Relaxed structures from a DFT study of these cases:
- the Ru-S pair (Ru on Cu's site and S on Cu's site) in Cu (Fm-3m); 108-site supercell
- Ru on Cu's site in Cu (Fm-3m); 108-site supercell
- S on Cu's site in Cu (Fm-3m); 108-site supercell

They can include metastable forms, forms that only their symmetry keeps from distorting, and reference structures, such as a clean host or a free molecule. Many lattices were held, and may come from another functional. Learned potentials proposed many of the starting structures, and made any amorphous part.

A supercell with Ru in place of Cu and S in place of Cu (106 Cu, 1 Ru and 1 S atoms), relaxed in r2SCAN:
108
Lattice="0 0 10.7158 10.7158 0 0 0 10.7158 0" pbc="T T T"
Cu -0.001 0.009 0
Cu 3.578 0.008 0
Cu 1.789 1.785 0
Cu 5.348 1.796 0
Cu 8.95 1.818 0
Cu 0.016 3.57 0
Cu 3.571 3.573 0
Cu 7.136 3.565 0
Cu 1.803 5.341 0
Cu 8.933 5.335 0
Cu 5.358 5.355 0
Cu 0.047 7.097 0
Cu 3.574 7.128 0
Cu 7.135 7.145 0
Cu 1.809 8.927 0
Cu 5.326 8.91 0
S 8.816 9.044 0
Ru 7.187 10.673 0
Cu 1.781 0.003 1.785
Cu 5.345 0.006 1.806
Cu 0.011 1.797 1.799
Cu 3.565 1.793 1.789
Cu 7.138 1.799 1.806
Cu 1.79 3.574 1.79
Cu 5.351 3.579 1.789
Cu 8.93 3.575 1.797
Cu 0.007 5.352 1.788
Cu 3.57 5.354 1.79
Cu 7.14 5.363 1.785
Cu 1.792 7.137 1.788
Cu 5.347 7.132 1.799
Cu 8.941 7.117 1.802
Cu 0.027 8.918 1.802
Cu 3.569 8.929 1.797
Cu 8.965 0.04 1.891
Cu 7.104 8.895 1.891
Cu 0.02 0.002 3.593
Cu 3.561 0.009 3.573
Cu 7.134 0.01 3.593
Cu 1.791 1.797 3.576
Cu 5.344 1.8 3.581
Cu 8.931 1.812 3.601
Cu 0.007 3.579 3.576
Cu 3.566 3.578 3.574
Cu 7.135 3.583 3.573
Cu 8.934 5.349 3.575
Cu 1.788 5.356 3.574
Cu 5.347 5.353 3.576
Cu 0.008 7.136 3.568
Cu 3.565 7.136 3.576
Cu 7.141 7.124 3.593
Cu 1.795 8.926 3.575
Cu 5.332 8.929 3.601
Cu 8.945 8.915 3.615
Cu 1.795 0.007 5.358
Cu 5.339 0.014 5.358
Cu 8.933 0.011 5.358
Cu 0.011 1.8 5.358
Cu 3.564 1.801 5.358
Cu 7.13 1.805 5.358
Cu 1.787 3.579 5.358
Cu 5.343 3.58 5.358
Cu 8.932 3.586 5.358
Cu 7.137 5.349 5.358
Cu 0.008 5.356 5.358
Cu 3.565 5.356 5.358
Cu 1.787 7.136 5.358
Cu 5.344 7.133 5.358
Cu 8.941 7.118 5.358
Cu 0.026 8.919 5.358
Cu 3.558 8.928 5.358
Cu 7.133 8.926 5.358
Cu 0.02 0.002 7.123
Cu 3.561 0.009 7.142
Cu 7.134 0.01 7.122
Cu 1.791 1.797 7.139
Cu 5.344 1.8 7.135
Cu 8.931 1.812 7.115
Cu 0.007 3.579 7.14
Cu 3.566 3.578 7.142
Cu 7.135 3.583 7.142
Cu 8.934 5.349 7.141
Cu 1.788 5.356 7.142
Cu 5.347 5.353 7.139
Cu 0.008 7.136 7.147
Cu 3.565 7.136 7.14
Cu 7.141 7.124 7.123
Cu 1.795 8.926 7.141
Cu 5.332 8.929 7.115
Cu 8.945 8.915 7.1
Cu 8.965 0.04 8.825
Cu 7.104 8.895 8.825
Cu 1.781 0.003 8.931
Cu 5.345 0.006 8.91
Cu 0.011 1.797 8.917
Cu 3.565 1.793 8.927
Cu 7.138 1.799 8.91
Cu 1.79 3.574 8.926
Cu 5.351 3.579 8.927
Cu 8.93 3.575 8.919
Cu 0.007 5.352 8.928
Cu 3.57 5.354 8.926
Cu 7.14 5.363 8.931
Cu 1.792 7.137 8.928
Cu 5.347 7.132 8.917
Cu 8.941 7.117 8.914
Cu 0.027 8.918 8.914
Cu 3.569 8.929 8.919

A supercell with Ru in place of Cu and S in place of Cu (106 Cu, 1 Ru and 1 S atoms), relaxed in r2SCAN:
108
Lattice="0 0 10.7158 10.7158 0 0 0 10.7158 0" pbc="T T T"
S 3.385 0 0
Ru 7.19 0 0
Cu 10.679 0 0
Cu 1.751 1.82 0
Cu 5.378 1.822 0
Cu 8.954 1.826 0
Cu 0.002 3.59 0
Cu 3.573 3.599 0
Cu 7.155 3.584 0
Cu 1.78 5.358 0
Cu 5.369 5.358 0
Cu 8.935 5.358 0
Cu 0.002 7.126 0
Cu 3.573 7.117 0
Cu 7.155 7.132 0
Cu 1.751 8.895 0
Cu 5.378 8.894 0
Cu 8.954 8.89 0
Cu 1.751 0 1.82
Cu 5.378 0 1.822
Cu 8.954 0 1.826
Cu 3.571 1.811 1.811
Cu 7.152 1.813 1.813
Cu 10.714 1.798 1.798
Cu 1.781 3.58 1.794
Cu 5.356 3.58 1.792
Cu 8.933 3.586 1.798
Cu 3.569 5.358 1.799
Cu 7.145 5.358 1.793
Cu 10.713 5.358 1.796
Cu 1.781 7.136 1.794
Cu 5.356 7.136 1.792
Cu 8.933 7.13 1.798
Cu 3.571 8.905 1.811
Cu 7.152 8.903 1.813
Cu 10.714 8.918 1.798
Cu 0.002 0 3.59
Cu 3.573 0 3.599
Cu 7.155 0 3.584
Cu 1.781 1.794 3.58
Cu 5.356 1.792 3.58
Cu 8.933 1.798 3.586
Cu 3.568 3.579 3.579
Cu 7.144 3.583 3.583
Cu 10.714 3.58 3.58
Cu 1.783 5.358 3.578
Cu 5.356 5.358 3.577
Cu 8.93 5.358 3.581
Cu 3.568 7.137 3.579
Cu 7.144 7.133 3.583
Cu 10.714 7.136 3.58
Cu 1.781 8.922 3.58
Cu 5.356 8.924 3.58
Cu 8.933 8.918 3.586
Cu 1.78 0 5.358
Cu 5.369 0 5.358
Cu 8.935 0 5.358
Cu 3.569 1.799 5.358
Cu 7.145 1.793 5.358
Cu 10.713 1.796 5.358
Cu 1.783 3.578 5.358
Cu 5.356 3.577 5.358
Cu 8.93 3.581 5.358
Cu -0.001 5.358 5.358
Cu 3.57 5.358 5.358
Cu 7.142 5.358 5.358
Cu 1.783 7.138 5.358
Cu 5.356 7.139 5.358
Cu 8.93 7.135 5.358
Cu 3.569 8.917 5.358
Cu 7.145 8.923 5.358
Cu 10.713 8.92 5.358
Cu 0.002 0 7.126
Cu 3.573 0 7.117
Cu 7.155 0 7.132
Cu 1.781 1.794 7.136
Cu 5.356 1.792 7.136
Cu 8.933 1.798 7.13
Cu 3.568 3.579 7.137
Cu 7.144 3.583 7.133
Cu 10.714 3.58 7.136
Cu 1.783 5.358 7.138
Cu 5.356 5.358 7.139
Cu 8.93 5.358 7.135
Cu 3.568 7.137 7.137
Cu 7.144 7.133 7.133
Cu 10.714 7.136 7.136
Cu 1.781 8.922 7.136
Cu 5.356 8.924 7.136
Cu 8.933 8.918 7.13
Cu 1.751 0 8.895
Cu 5.378 0 8.894
Cu 8.954 0 8.89
Cu 3.571 1.811 8.905
Cu 7.152 1.813 8.903
Cu 10.714 1.798 8.918
Cu 1.781 3.58 8.922
Cu 5.356 3.58 8.924
Cu 8.933 3.586 8.918
Cu 3.569 5.358 8.917
Cu 7.145 5.358 8.923
Cu 10.713 5.358 8.92
Cu 1.781 7.136 8.922
Cu 5.356 7.136 8.924
Cu 8.933 7.13 8.918
Cu 3.571 8.905 8.905
Cu 7.152 8.903 8.903
Cu 10.714 8.918 8.918

A supercell with Ru in place of Cu and S in place of Cu (106 Cu, 1 Ru and 1 S atoms), relaxed in r2SCAN:
108
Lattice="0 0 10.7158 10.7158 0 0 0 10.7158 0" pbc="T T T"
Cu 1.797 1.79 0.012
Cu 5.331 1.807 0.01
Cu 8.949 1.805 0.022
Cu 0.011 3.583 0.011
Cu 3.569 3.586 0.003
Cu 7.141 3.581 0.005
Cu 1.792 5.364 0.005
Cu 5.355 5.366 0.001
Cu 8.934 5.369 0.012
Cu 0.014 7.141 0.003
Cu 3.566 7.138 -0.001
Cu 7.14 7.145 0.001
Cu 1.794 8.927 0.001
Cu 8.951 8.903 0.01
Cu 0.009 10.713 0.005
Cu 3.573 10.712 0.001
Ru 7.138 10.71 0.009
Cu 0.019 1.789 1.793
Cu 3.566 1.791 1.793
Cu 7.13 1.807 1.804
Cu 1.794 3.583 1.788
Cu 5.349 3.588 1.79
Cu 8.933 3.591 1.793
Cu 0.011 5.366 1.788
Cu 3.571 5.366 1.788
Cu 7.138 5.366 1.786
Cu 1.794 7.143 1.788
Cu 5.348 7.14 1.788
Cu 8.935 7.138 1.793
Cu 0.016 8.921 1.79
Cu 3.568 8.919 1.788
Cu 7.136 8.9 1.808
Cu 1.794 10.71 1.786
Cu 5.328 10.708 1.808
Cu 8.95 10.702 1.804
Cu 8.931 1.787 3.541
Cu 1.792 1.789 3.568
Cu 5.345 1.79 3.572
Cu 0.009 3.581 3.566
Cu 3.569 3.58 3.57
Cu 7.137 3.583 3.572
Cu 1.791 5.363 3.57
Cu 5.349 5.363 3.57
Cu 8.933 5.364 3.568
Cu 0.008 7.141 3.57
Cu 3.568 7.14 3.572
Cu 7.139 7.135 3.578
Cu 1.792 8.921 3.57
Cu 5.346 8.918 3.576
Cu 8.934 8.917 3.572
Cu 0.011 10.709 3.572
Cu 3.563 10.71 3.578
Cu 7.136 10.708 3.564
Cu 0.029 1.788 5.326
Cu 3.566 1.788 5.347
Cu 7.115 1.784 5.329
Cu 8.932 3.601 5.326
Cu 8.932 7.138 5.347
Cu 8.927 10.687 5.329
Cu 1.788 3.578 5.354
Cu 5.35 3.578 5.353
Cu 0.006 5.36 5.354
Cu 3.568 5.359 5.355
Cu 7.138 5.356 5.357
Cu 1.787 7.14 5.355
Cu 5.35 7.138 5.354
Cu 0.006 8.922 5.353
Cu 3.566 8.922 5.354
Cu 7.138 8.923 5.354
Cu 1.784 10.71 5.357
Cu 5.351 10.709 5.354
Cu 1.812 1.79 7.144
Cu 5.325 1.791 7.138
S 8.952 1.809 7.051
Cu 0.023 3.595 7.147
Cu 3.567 3.585 7.143
Cu 7.122 3.597 7.142
Cu 1.789 5.361 7.142
Cu 5.348 5.362 7.142
Cu 8.933 5.384 7.144
Cu 0.013 7.139 7.143
Cu 3.566 7.138 7.141
Cu 7.133 7.134 7.136
Cu 1.79 8.92 7.142
Cu 5.344 8.916 7.133
Cu 8.935 8.897 7.138
Cu 0.025 10.694 7.142
Cu 3.562 10.705 7.136
Cu 7.12 10.692 7.147
Cu 1.789 -0.001 8.932
Cu 5.335 0.001 8.907
Cu 3.567 1.793 8.938
Cu 7.125 1.813 8.934
Cu 1.789 3.579 8.935
Cu 5.351 3.583 8.93
Cu 0.008 5.361 8.935
Cu 3.569 5.362 8.93
Cu 7.143 5.361 8.932
Cu 1.79 7.141 8.93
Cu 5.351 7.138 8.926
Cu 8.937 7.139 8.938
Cu 0.011 8.923 8.93
Cu 3.567 8.923 8.926
Cu 7.144 8.907 8.907
Cu 8.957 10.697 8.934
Cu 0.035 1.792 8.959
Cu 8.936 3.607 8.959
Cu 5.334 8.906 10.713

A supercell with Ru in place of Cu and S in place of Cu (106 Cu, 1 Ru and 1 S atoms), relaxed in r2SCAN:
108
Lattice="0 0 10.7158 10.7158 0 0 0 10.7158 0" pbc="T T T"
Cu 0.006 0.029 0
Cu 3.579 0.007 0
Ru 7.143 0.001 0
Cu 1.8 1.786 0
Cu 5.337 1.807 0
Cu 8.945 1.808 0
Cu 0.012 3.554 0
Cu 3.57 3.574 0
Cu 7.137 3.564 0
Cu 1.804 5.339 0
Cu 5.357 5.344 0
Cu 8.91 5.331 0
Cu 3.59 7.132 0
Cu 7.115 7.138 0
S 10.653 7.207 0
Cu 1.813 8.95 0
Cu 5.336 8.915 0
Cu 8.935 8.924 0
Cu 1.791 0.006 1.792
Cu 5.336 0.004 1.808
Cu 8.95 0.005 1.812
Cu 0.008 1.793 1.804
Cu 3.568 1.792 1.795
Cu 7.14 1.808 1.808
Cu 1.789 3.573 1.793
Cu 5.352 3.576 1.795
Cu 8.93 3.576 1.796
Cu 0.005 5.328 1.817
Cu 3.571 5.354 1.793
Cu 7.138 5.353 1.792
Cu 1.816 7.139 1.817
Cu 5.351 7.136 1.804
Cu 8.905 7.131 1.826
Cu 3.568 8.929 1.796
Cu 7.138 8.91 1.812
Cu 0.013 8.955 1.826
Cu 0.006 0.011 3.589
Cu 3.57 0.005 3.582
Cu 7.14 0.004 3.576
Cu 1.793 1.791 3.579
Cu 5.354 1.79 3.581
Cu 8.927 1.792 3.581
Cu 0.002 3.566 3.585
Cu 3.572 3.572 3.579
Cu 7.139 3.574 3.582
Cu 1.789 5.355 3.58
Cu 5.353 5.351 3.579
Cu 8.927 5.352 3.582
Cu 0.004 7.14 3.601
Cu 3.578 7.142 3.585
Cu 7.133 7.138 3.589
Cu 1.792 8.932 3.582
Cu 5.352 8.933 3.581
Cu 8.93 8.93 3.584
Cu 1.791 0.008 5.358
Cu 5.355 0.007 5.358
Cu 8.924 0.006 5.358
Cu 0.002 1.789 5.358
Cu 3.576 1.79 5.358
Cu 7.137 1.789 5.358
Cu 1.792 3.569 5.358
Cu 5.354 3.568 5.358
Cu 8.927 3.571 5.358
Cu 0.002 5.346 5.358
Cu 3.574 5.352 5.358
Cu 7.136 5.352 5.358
Cu 1.798 7.142 5.358
Cu 5.354 7.142 5.358
Cu 8.921 7.141 5.358
Cu 0.003 8.939 5.358
Cu 3.573 8.932 5.358
Cu 7.138 8.935 5.358
Cu 0.006 0.011 7.127
Cu 3.57 0.005 7.134
Cu 7.14 0.004 7.14
Cu 1.793 1.791 7.137
Cu 5.354 1.79 7.135
Cu 8.927 1.792 7.134
Cu 0.002 3.566 7.131
Cu 3.572 3.572 7.137
Cu 7.139 3.574 7.134
Cu 1.789 5.355 7.136
Cu 5.353 5.351 7.137
Cu 8.927 5.352 7.133
Cu 0.004 7.14 7.115
Cu 3.578 7.142 7.131
Cu 7.133 7.138 7.127
Cu 1.792 8.932 7.133
Cu 5.352 8.933 7.134
Cu 8.93 8.93 7.132
Cu 1.791 0.006 8.924
Cu 5.336 0.004 8.908
Cu 8.95 0.005 8.904
Cu 0.008 1.793 8.912
Cu 3.568 1.792 8.921
Cu 7.14 1.808 8.908
Cu 1.789 3.573 8.923
Cu 5.352 3.576 8.921
Cu 8.93 3.576 8.92
Cu 0.005 5.328 8.899
Cu 3.571 5.354 8.923
Cu 7.138 5.353 8.924
Cu 1.816 7.139 8.899
Cu 5.351 7.136 8.912
Cu 8.905 7.131 8.889
Cu 3.568 8.929 8.92
Cu 7.138 8.91 8.904
Cu 0.013 8.955 8.889
